Relaxed surfaces of RhPd3Si2 (P-62m)

Miller indices refer to the conventional cell with roughly a = 6.5 Å, c = 6.8 Å. A slab's termination, or an adsorbate's site, needn't be the most stable one. Unless it was free, the lattice is the bulk crystal's, which may come from another functional.

A (0001) slab (18 Pd, 6 Rh and 12 Si atoms), relaxed in r2SCAN with the first 18 atoms held:
36
Lattice="6.3356 0 0 -3.1678 5.4868 0 0 0 27.0733" pbc="T T F"
Si 0 0 10.743
Pd 3.826 0 10.887
Pd 1.255 2.173 10.887
Pd -1.913 3.314 10.887
Pd 1.641 0 12.653
Pd -0.82 1.421 12.653
Si 3.168 1.829 12.653
Si 0 3.658 12.653
Pd 2.347 4.066 12.653
Pd 3.826 0 14.42
Pd 1.255 2.173 14.42
Pd -1.913 3.314 14.42
Si 0 0 14.563
Rh 1.699 0 16.278
Rh -0.849 1.471 16.278
Si 3.168 1.829 16.278
Si 0 3.658 16.278
Rh 2.318 4.016 16.278
Si 0 0 7.345
Pd 3.893 0 7.291
Pd 1.221 2.115 7.291
Pd -1.947 3.372 7.291
Si 3.168 1.829 8.914
Si 0 3.658 8.914
Rh 1.705 0 9.033
Rh -0.853 1.477 9.033
Rh 2.315 4.01 9.033
Si 0 0 18.033
Pd 3.853 0 18.134
Pd 1.241 2.15 18.134
Pd -1.926 3.337 18.134
Si 3.168 1.829 19.616
Si 0 3.658 19.616
Pd 1.69 0 19.894
Pd -0.845 1.463 19.894
Pd 2.323 4.024 19.894

A (11-23) slab (54 Pd, 18 Rh and 36 Si atoms), relaxed in r2SCAN with the first 42 atoms held:
108
Lattice="10.9737 0 0 5.4868 11.9532 0 0 0 26.2298" pbc="T T F"
Pd 5.487 5.001 11.013
Si 1.829 1.879 11.057
Si 9.145 1.879 11.057
Pd 5.487 7.81 11.092
Pd 2.173 4.527 11.374
Pd 8.801 4.527 11.374
Pd 9.553 7.248 11.52
Pd 12.395 7.248 11.52
Si 5.487 10.273 11.615
Pd 10.974 9.663 11.901
Si 3.658 6.596 12.018
Si 7.316 6.596 12.018
Rh 5.487 0.528 12.088
Pd 7.66 9.189 12.262
Pd 14.287 9.189 12.262
Si 5.487 2.919 12.421
Rh 1.471 0.035 12.463
Rh 9.502 0.035 12.463
Pd 10.974 2.482 12.934
Pd 10.974 5.291 13.013
Si 9.145 11.313 12.979
Si 12.803 11.313 12.979
Pd 3.314 2.008 13.296
Pd 7.66 2.008 13.296
Pd 4.066 4.73 13.442
Pd 6.908 4.73 13.442
Si 10.974 7.755 13.536
Pd 5.487 7.144 13.822
Si 9.145 4.077 13.939
Si 12.803 4.077 13.939
Rh 5.487 9.963 14.009
Pd 8.801 6.67 14.183
Pd 13.147 6.67 14.183
Si 10.974 0.4 14.342
Rh 9.502 9.47 14.385
Rh 12.445 9.47 14.385
Pd 5.487 2.773 14.935
Si 7.316 8.795 14.9
Si 14.632 8.795 14.9
Pd 10.974 11.917 14.856
Pd 7.66 11.443 15.217
Pd 14.287 11.443 15.217
Pd 10.974 1.067 7.31
Pd 5.487 10.262 7.39
Pd 4.056 0.456 7.756
Pd 6.917 0.456 7.756
Si 10.974 3.397 7.838
Pd 5.487 2.877 8.222
Si 7.312 11.791 8.263
Si 14.635 11.791 8.263
Rh 5.487 5.646 8.361
Pd 2.153 2.324 8.51
Pd 8.821 2.324 8.51
Si 5.487 7.983 8.601
Rh 9.552 5.101 8.663
Rh 12.396 5.101 8.663
Si 3.634 4.428 9.13
Si 7.34 4.428 9.13
Pd 10.974 7.55 9.151
Pd 10.974 10.349 9.159
Pd 3.298 7.026 9.499
Pd 7.676 7.026 9.499
Pd 6.982 9.761 9.568
Pd 14.965 9.761 9.568
Si 5.487 0.823 9.67
Pd 10.974 0.214 10.009
Si 9.181 9.086 10.064
Si 12.766 9.086 10.064
Rh 10.974 3.076 10.196
Pd 8.794 11.717 10.344
Pd 13.154 11.717 10.344
Si 10.974 5.439 10.508
Rh 4.014 2.559 10.559
Rh 6.959 2.559 10.559
Pd 1.42 2.172 15.364
Pd 9.554 2.172 15.364
Si 5.487 5.238 15.404
Pd 10.974 4.596 15.674
Si 3.7 1.497 15.893
Si 7.274 1.497 15.893
Pd 3.248 4.22 15.996
Pd 7.726 4.22 15.996
Rh 10.974 7.403 15.988
Rh 4.047 6.959 16.284
Rh 6.926 6.959 16.284
Si 10.974 9.774 16.344
Si 9.112 6.296 16.833
Si 12.835 6.296 16.833
Pd 10.974 0.2 16.983
Pd 8.725 8.923 17.031
Pd 13.223 8.923 17.031
Pd 5.487 9.333 17.133
Pd 9.596 11.548 17.306
Pd 12.351 11.548 17.306
Si 10.974 2.641 17.409
Si 7.371 10.837 17.567
Si 14.576 10.837 17.567
Pd 5.487 2.004 17.733
Rh 5.487 4.791 17.753
Pd 2.313 1.63 17.922
Pd 8.661 1.63 17.922
Rh 9.539 4.381 18.112
Rh 12.409 4.381 18.112
Si 5.487 7.171 18.205
Si 3.6 3.619 18.383
Si 7.373 3.619 18.383
Pd 3.376 6.194 18.829
Pd 7.598 6.194 18.829

A (20-23) slab (54 Pd, 18 Rh and 36 Si atoms), relaxed in r2SCAN with the first 41 atoms held:
108
Lattice="6.3356 0 0 3.1678 21.9362 0 0 0 25.3044" pbc="T T F"
Pd 5.515 8.255 10.806
Rh 4.867 13.702 10.839
Pd 4.422 16.561 10.797
Pd 4.422 10.843 10.881
Pd 5.515 19.149 10.871
Si 3.168 18.843 11.141
Pd 3.826 21.383 11.258
Si 6.336 2.047 11.443
Si 6.336 21.478 11.365
Pd 7.59 9.987 11.635
Rh 2.318 1.779 11.68
Pd 1.641 7.188 11.745
Rh 2.318 12.598 11.811
Pd 1.255 4.39 11.856
Si 6.336 12.329 12.048
Si 3.168 14.835 12.126
Pd 6.994 14.93 12.233
Si 6.336 17.47 12.35
Pd 4.422 3.534 12.61
Pd 8.683 17.164 12.62
Rh 4.867 0.675 12.652
Pd 5.515 6.122 12.685
Pd 7.59 19.752 12.694
Si 3.168 5.816 12.954
Pd 3.826 8.356 13.071
Si 6.336 8.451 13.179
Si 3.168 10.957 13.257
Pd 4.422 18.896 13.448
Rh 5.486 10.689 13.493
Pd 4.809 16.098 13.559
Rh 5.486 21.507 13.625
Pd 4.422 13.3 13.67
Si 3.168 1.809 13.939
Si 3.168 21.239 13.861
Pd 0.659 1.903 14.047
Si 6.336 4.444 14.163
Pd 2.347 4.138 14.433
Pd 7.59 12.444 14.424
Pd 1.255 6.726 14.508
Rh 1.699 9.585 14.466
Pd 2.347 15.032 14.498
Pd 5.653 1.457 7.303
Pd 7.623 20.836 7.36
Si 3.353 1.134 7.639
Pd 3.807 3.518 7.814
Si 6.287 3.73 7.775
Rh 5.475 5.932 8.135
Si 3.212 6.35 8.149
Pd 4.758 11.393 8.175
Pd 4.496 14.21 8.209
Rh 5.582 16.796 8.26
Pd 4.235 8.538 8.4
Si 6.312 19.016 8.484
Si 3.345 16.492 8.586
Pd 3.778 18.984 8.687
Si 3.14 21.628 8.764
Pd 1.498 2.067 8.871
Pd 5.433 21.314 8.916
Rh 1.665 4.876 8.977
Pd 1.299 7.719 8.964
Pd 2.278 10.351 9.022
Si 6.293 9.947 9.244
Si 3.118 12.562 9.511
Pd 6.957 12.457 9.562
Si 6.342 15.088 9.663
Rh 2.289 14.814 9.84
Pd 7.808 17.493 9.813
Pd 4.457 1.071 9.881
Rh 5.533 3.671 10.018
Pd 7.948 20.238 9.975
Si 3.156 3.472 10.268
Si 6.341 5.95 10.315
Pd 3.832 5.883 10.541
Si 3.125 8.663 10.542
Si 6.292 14.624 14.766
Pd 7.006 17.412 14.764
Si 3.181 17.343 14.997
Si 6.328 19.825 15.041
Pd 4.402 5.881 15.21
Pd 4.796 3.089 15.318
Rh 8.701 19.623 15.292
Pd 4.491 0.306 15.423
Rh 5.456 8.462 15.479
Si 3.153 8.213 15.677
Pd 3.791 10.826 15.742
Si 6.284 10.723 15.79
Si 3.122 13.337 16.059
Pd 5.443 12.937 16.283
Pd 4.467 15.576 16.34
Rh 4.842 18.428 16.332
Pd 2.353 1.977 16.402
Pd 4.687 21.244 16.443
Si 6.367 1.674 16.526
Pd 0.662 4.198 16.671
Si 3.161 4.329 16.797
Si 6.368 6.705 16.759
Pd 7.403 14.751 16.905
Rh 2.339 6.528 17.089
Pd 7.638 9.101 17.096
Pd 7.926 11.897 17.132
Si 6.384 16.939 17.147
Rh 8.644 17.371 17.172
Si 3.125 19.578 17.532
Pd 6.984 19.787 17.502
Si 3.391 0.23 17.67
Rh 4.846 5.419 17.94
Pd 4.607 2.555 17.951
Pd 8.839 21.859 17.998

A (10-12) slab (36 Pd, 12 Rh and 24 Si atoms), relaxed in r2SCAN:
72
Lattice="6.3356 0 0 0 13.1523 0 0 0 26.5145" pbc="T T F"
Pd 3.886 2.998 7.442
Si 6.256 3.106 7.419
Rh 5.535 5.276 8.003
Si 3.257 5.563 8.018
Pd 2.274 11.914 8.057
Pd 1.225 1.321 8.342
Si 0.012 12.444 8.262
Pd 4.266 7.757 8.561
Rh 1.664 4.054 8.694
Pd 4.856 10.642 8.684
Pd 4.365 0.303 9.024
Pd 1.36 6.855 9.039
Pd 2.327 9.451 9.427
Si 0.005 8.957 9.561
Si 3.135 2.459 9.739
Rh 5.517 2.799 9.659
Si 0.038 4.979 10.171
Pd 0.634 11.368 10.348
Si 3.182 11.605 10.265
Pd 3.812 4.907 10.386
Si 3.152 7.61 10.705
Si 6.327 1.023 10.885
Pd 5.535 7.158 10.923
Rh 2.269 0.604 10.95
Pd 4.437 9.717 11.354
Pd 1.34 3.259 11.469
Pd 1.661 6.048 11.753
Rh 4.864 12.583 11.75
Pd 1.23 8.817 11.973
Pd 4.362 2.26 12.126
Pd 5.532 4.806 12.519
Rh 2.359 11.317 12.562
Si 3.173 4.531 12.843
Si 0.022 11.075 12.796
Si 3.168 0.34 13.201
Pd 3.852 7.043 13.152
Si 0 7.071 13.313
Pd 0.684 0.368 13.363
Si 0.005 2.881 13.671
Si 3.189 9.488 13.718
Pd 2.364 2.605 13.996
Rh 5.526 9.247 13.952
Pd 1.194 5.152 14.388
Pd 4.398 11.747 14.542
Pd 4.829 1.364 14.762
Rh 1.697 7.981 14.764
Pd 4.508 4.152 15.045
Pd 1.269 10.847 15.16
Pd 2.367 0.253 15.592
Si 3.16 6.389 15.629
Rh 5.436 6.808 15.564
Si 6.32 12.954 15.809
Pd 0.644 2.504 16.128
Si 0.014 8.959 16.249
Pd 3.802 9.196 16.166
Si 3.206 2.432 16.344
Si 6.303 4.953 16.775
Rh 2.349 4.612 16.855
Si 3.173 11.607 16.953
Pd 5.495 11.113 17.087
Pd 4.528 0.556 17.475
Pd 1.197 7.108 17.49
Rh 4.832 3.357 17.821
Pd 1.689 9.922 17.83
Pd 1.098 12.807 17.953
Pd 4.393 6.091 18.173
Si 3.18 8.119 18.253
Si 0.09 1.848 18.496
Rh 2.367 2.136 18.511
Pd 5.442 8.65 18.457
Si 3.088 4.305 19.095
Pd 0.718 4.414 19.073

A (10-12) slab (36 Pd, 12 Rh and 24 Si atoms), relaxed in r2SCAN with the first 28 atoms held:
72
Lattice="6.3356 0 0 0 13.1523 0 0 0 26.1618" pbc="T T F"
Rh 5.486 2.769 11.006
Pd 2.347 9.387 10.978
Si 3.168 2.47 11.203
Si 0 9.047 11.203
Si 0 4.942 11.625
Pd 3.826 5.021 11.745
Pd 0.659 11.546 11.669
Si 3.168 11.625 11.788
Si 0 0.944 12.211
Si 3.168 7.521 12.211
Rh 2.318 0.646 12.408
Pd 5.515 7.18 12.436
Pd 1.255 3.208 12.943
Pd 4.422 9.733 12.866
Pd 1.641 5.995 13.219
Rh 4.867 12.571 13.219
Pd 1.255 8.782 13.495
Pd 4.422 2.256 13.572
Pd 5.515 4.809 14.002
Rh 2.318 11.343 14.03
Si 3.168 4.469 14.227
Si 0 11.045 14.227
Si 3.168 0.364 14.65
Pd 3.826 6.969 14.693
Pd 0.659 0.443 14.769
Si 0 7.048 14.813
Si 0 2.943 15.235
Si 3.168 9.519 15.235
Pd 1.601 2.116 7.307
Rh 4.803 8.418 7.285
Pd 4.701 11.181 7.645
Pd 1.3 4.849 7.687
Pd 5.442 0.78 7.966
Rh 2.397 7.344 8.018
Si 0.083 7.123 8.291
Si 3.131 0.688 8.358
Si 3.191 9.486 8.619
Pd 3.836 3.003 8.695
Si 6.259 3.018 8.722
Pd 0.653 9.564 8.756
Si 3.146 5.487 9.236
Pd 2.366 11.762 9.237
Si 0.006 12.066 9.174
Rh 5.457 5.253 9.347
Pd 1.155 1.073 9.863
Pd 4.44 7.782 9.979
Rh 1.662 3.938 10.227
Pd 4.796 10.575 10.261
Pd 4.395 0.202 10.487
Pd 1.252 6.817 10.54
Pd 2.378 2.628 15.494
Rh 5.514 9.241 15.462
Pd 1.289 5.17 15.853
Pd 4.436 11.787 15.923
Pd 4.789 1.387 16.2
Rh 1.692 7.974 16.203
Pd 4.655 4.088 16.74
Pd 1.48 10.708 16.795
Pd 2.273 0.207 17.105
Rh 5.436 6.751 17.067
Si 3.156 6.44 17.194
Si 6.315 13.012 17.218
Pd 0.609 2.461 17.649
Si 6.334 8.897 17.707
Pd 3.798 9.075 17.694
Si 3.162 2.404 17.855
Si 0.186 4.928 18.071
Si 3.335 11.448 18.143
Rh 2.417 4.56 18.367
Pd 5.628 11.079 18.426
Pd 4.456 0.469 18.728
Pd 1.29 7.1 18.752

A (10-13) slab (45 Pd, 15 Rh and 30 Si atoms), relaxed in r2SCAN with the first 37 atoms held:
90
Lattice="6.3356 0 0 3.1678 17.9864 0 0 0 26.8689" pbc="T T F"
Si 6.336 12.54 11.221
Si 6.336 16.579 11.316
Pd 5.515 3.083 11.425
Rh 2.318 12.212 11.365
Pd 3.826 16.636 11.447
Si 3.168 2.71 11.59
Pd 1.255 7.084 11.593
Rh 4.867 10.866 11.958
Si 6.336 1.036 12.327
Pd 7.59 14.648 12.323
Pd 2.347 0.663 12.491
Pd 3.826 5.096 12.469
Si 6.336 5.153 12.6
Rh 2.318 9.52 12.551
Si 6.336 9.192 12.695
Pd 4.422 13.604 12.783
Pd 7.977 17.349 13.064
Pd 1.255 3.107 13.345
Si 3.168 7.518 13.433
Si 3.168 11.557 13.528
Rh 5.486 7.191 13.577
Pd 5.515 16.048 13.637
Pd 6.994 11.615 13.659
Pd 4.422 2.063 13.805
Si 3.168 15.675 13.801
Rh 1.699 5.845 14.17
Pd 4.422 9.626 14.535
Si 6.336 14.001 14.538
Pd 0.659 0.074 14.681
Pd 8.683 13.628 14.703
Si 3.168 0.132 14.812
Rh 5.486 4.498 14.763
Si 3.168 4.171 14.907
Pd 7.59 8.582 14.995
Pd 4.809 12.327 15.276
Si 6.336 2.497 15.644
Pd 7.59 16.072 15.557
Pd 7.626 17.15 7.437
Rh 5.579 1.623 8.222
Pd 3.876 15.173 8.214
Si 6.324 15.201 8.229
Si 3.351 1.248 8.485
Pd 1.27 5.735 8.564
Pd 7.509 13.229 9.032
Si 3.16 17.541 9.037
Si 6.306 3.668 9.109
Rh 5.46 17.277 9.158
Pd 3.771 3.578 9.292
Pd 2.457 8.192 9.266
Si 6.487 7.799 9.495
Pd 4.419 12.12 9.52
Rh 8.025 15.866 9.792
Pd 1.448 1.831 9.945
Si 3.138 6.083 10.144
Pd 5.432 5.721 10.206
Pd 6.988 10.084 10.287
Si 3.163 10.213 10.352
Si 3.162 14.152 10.389
Rh 5.473 14.557 10.371
Pd 4.494 0.599 10.611
Pd 1.615 4.405 10.903
Pd 4.625 8.268 10.967
Rh 2.303 2.158 15.815
Si 6.357 6.58 15.774
Pd 3.861 6.689 15.842
Pd 2.325 11.01 15.937
Si 6.331 10.643 16.018
Pd 4.441 15.015 15.963
Rh 4.842 0.846 16.342
Pd 1.226 4.627 16.713
Si 3.26 8.992 16.694
Pd 6.986 13.045 16.871
Pd 5.569 8.599 16.96
Si 3.172 13.103 17.023
Rh 5.466 17.391 16.992
Si 3.15 17.131 17.057
Pd 4.376 3.516 17.168
Pd 1.747 7.321 17.488
Pd 4.548 11.119 17.661
Si 6.392 15.357 17.718
Si 3.174 5.495 17.9
Si 3.088 1.462 18.01
Pd 5.499 5.887 18.048
Rh 8.707 15.105 17.953
Pd 0.662 1.442 18.074
Rh 4.815 13.848 18.487
Si 6.29 3.679 18.663
Pd 7.657 17.523 18.71
Pd 2.283 3.581 19.022
Pd 4.74 2.17 19.563

A (10-14) slab (54 Pd, 18 Rh and 36 Si atoms), relaxed in r2SCAN with the first 42 atoms held:
108
Lattice="6.3356 0 0 0 23.1138 0 0 0 26.1163" pbc="T T F"
Si 3.168 20.716 11.245
Pd 1.641 3.411 11.337
Pd 0.659 9.175 11.294
Rh 1.699 14.968 11.337
Si 3.168 9.22 11.43
Pd 0.659 20.761 11.381
Pd 5.515 2.062 11.783
Rh 5.486 13.571 11.799
Si 3.168 1.674 11.911
Si 3.168 13.231 11.911
Pd 4.422 7.112 11.975
Pd 4.422 18.697 12.062
Pd 1.255 6.029 12.333
Pd 1.255 17.614 12.42
Si 0 11.495 12.484
Si 0 23.052 12.484
Rh 2.318 11.155 12.597
Pd 2.347 22.664 12.612
Pd 3.826 3.965 13.015
Si 0 15.506 12.966
Rh 4.867 9.758 13.058
Pd 3.826 15.551 13.102
Pd 4.809 21.315 13.058
Si 0 4.01 13.151
Rh 2.318 8.361 13.52
Pd 2.347 19.966 13.504
Si 0 8.021 13.632
Si 0 19.578 13.632
Pd 1.255 1.902 13.696
Pd 1.255 13.488 13.783
Pd 4.422 0.819 14.054
Pd 4.422 12.404 14.141
Si 3.168 6.285 14.206
Si 3.168 17.842 14.206
Rh 5.486 5.945 14.318
Pd 5.515 17.454 14.333
Si 3.168 10.296 14.687
Pd 0.659 21.869 14.736
Rh 1.699 4.548 14.779
Pd 0.659 10.341 14.823
Pd 1.641 16.105 14.779
Si 3.168 21.914 14.872
Pd 4.431 21.644 7.425
Pd 5.41 15.213 7.568
Si 3.149 15.838 7.91
Rh 1.655 2.203 8.007
Pd 1.711 13.929 7.961
Pd 0.684 19.626 8.038
Si 3.132 19.695 8.027
Rh 5.536 0.894 8.388
Pd 5.49 12.427 8.351
Pd 4.438 17.716 8.479
Si 3.223 0.605 8.597
Si 3.159 12.185 8.732
Pd 1.106 16.571 8.849
Si 6.305 21.897 9.039
Pd 1.391 4.844 9.087
Rh 2.273 21.645 9.147
Pd 2.336 10.024 9.185
Si 0.006 10.432 9.286
Si -0.001 2.799 9.522
Pd 4.885 8.604 9.614
Si 0.01 14.448 9.641
Pd 3.821 2.839 9.678
Pd 3.855 14.31 9.658
Rh 4.839 20.191 9.686
Pd 2.374 7.295 10.065
Rh 2.33 18.765 10.095
Si 6.325 18.447 10.191
Si 0.068 6.9 10.301
Pd 1.216 12.339 10.252
Pd 1.263 0.792 10.399
Pd 4.427 11.208 10.625
Pd 4.409 22.839 10.697
Pd 5.492 4.788 10.801
Si 3.163 5.155 10.758
Rh 5.465 16.356 10.869
Si 3.17 16.745 10.894
Rh 5.467 3.151 15.218
Pd 5.411 14.747 15.297
Si 3.111 14.355 15.405
Pd 4.486 19.845 15.384
Si 3.161 2.862 15.488
Pd 4.382 8.207 15.509
Si 0.028 12.625 15.821
Pd 1.187 7.077 15.898
Pd 1.435 18.587 15.929
Rh 2.311 0.744 16.02
Si 6.33 1.117 15.986
Pd 2.363 12.212 16.057
Pd 3.886 5.107 16.434
Si 6.319 5.053 16.398
Pd 3.775 16.79 16.441
Rh 4.853 22.469 16.448
Pd 4.874 10.843 16.453
Si 6.297 16.686 16.598
Si 6.33 8.965 16.671
Pd 2.319 9.472 16.831
Pd 1.213 14.584 16.98
Si 6.329 20.746 17.049
Rh 2.292 21.028 16.96
Pd 1.192 3.07 17.091
Pd 4.404 1.888 17.482
Si 3.35 19.022 17.451
Rh 5.579 18.627 17.687
Pd 0.695 23.033 18.088
Si 3.153 22.996 18.081
Pd 4.461 21.001 18.692
